V3AlN2 (P63/mmc)

V3AlN2 was modelled from Ti3AlN2 (P63/mmc; itself a constructed crystal) by replacing Ti by V.

Our DFT code relaxed the cell in r2SCAN, with our DFT code's soft PAW datasets, plane waves to 500 eV, Gaussian smearing of 0.1 eV. A copy was also relaxed with the hybrid HSE06 (our DFT code) and PBEsol (our DFT code).

Computing times, on virtual CPUs of a shared Intel Xeon server
Method | k-points | One run
r2SCAN (our DFT code) | 13×13×2 | 45 s on 1 CPU
PBEsol (our DFT code) | 13×13×2 | 48 s on 1 CPU
MS0 (VASP) | 13×13×2 | not given
r2SCAN+rVV10 (our DFT code) | 13×13×2 | 2 min on 1 CPU
HSE06 (our DFT code) | 12×12×2 | 64 s on 6 CPUs
PBEsol+DMFT (w2dynamics) | 16×16×2 | not given
One run is the wall time to compute the 12-atom cell from scratch, at fixed geometry with those k-points, plus any analysis of its bands, orbitals and charges, which differs between methods. DMFT's k-points and times are for primitive cells, which can have fewer atoms, and one run covers its bands and all the iterations of its loop.

HSE06 tends to make a metal's bands too wide and its moments too large, so a GGA is often nearer to measurement. The density of states is a broadened average over interpolated bands, and can be 20% or more from the value at the Fermi level itself.

The crystal is hexagonal (P63/mmc). Its primitive cell in fractional coordinates:
a, b, c = 2.865, 2.865, 17.936 Å; α, β, γ = 90°, 90°, 120°
N 0.3333 0.6667 0.5677
N 0.6667 0.3333 0.4323
N 0.6667 0.3333 0.0677
N 0.3333 0.6667 0.9323
Al 0 0 0.25
Al 0 0 0.75
V 0 0 0
V 0 0 0.5
V 0.3333 0.6667 0.1286
V 0.6667 0.3333 0.8714
V 0.6667 0.3333 0.6286
V 0.3333 0.6667 0.3714

Formation energy (eV/atom): r2SCAN gives −0.958, HSE06 gives −0.887, PBEsol gives −0.977
Volume per atom (Å³): r2SCAN gives 10.62, HSE06 gives 10.42, PBEsol gives 10.48
Bulk modulus (GPa): r2SCAN gives 224, PBEsol gives 223
Density of states within 0.4 eV of E_F (states/eV per atom): r2SCAN gives 0.84, HSE06 gives 0.62, PBEsol gives 0.82

It has no band gap in r2SCAN, and the states at the Fermi level are mainly V d. It has none in HSE06 either. Dynamical mean-field theory (PBEsol+DMFT in w2dynamics; U = 5.8 eV and J = 0.64 eV on V d; a static U of 6 eV on N p) describes the paramagnet at 600 K. Such results depend on U and J, and some true Mott insulators stay metals. The paramagnet is a Fermi liquid. It has a mass enhancement of 1.5 and no large unscreened d moment.

At 0 K, PBEsol finds no imaginary vibration at the zone centre, though the machine-learned potential SevenNet-l3i5 finds it unstable, with imaginary vibration at the zone centre (down to 128i cm⁻¹).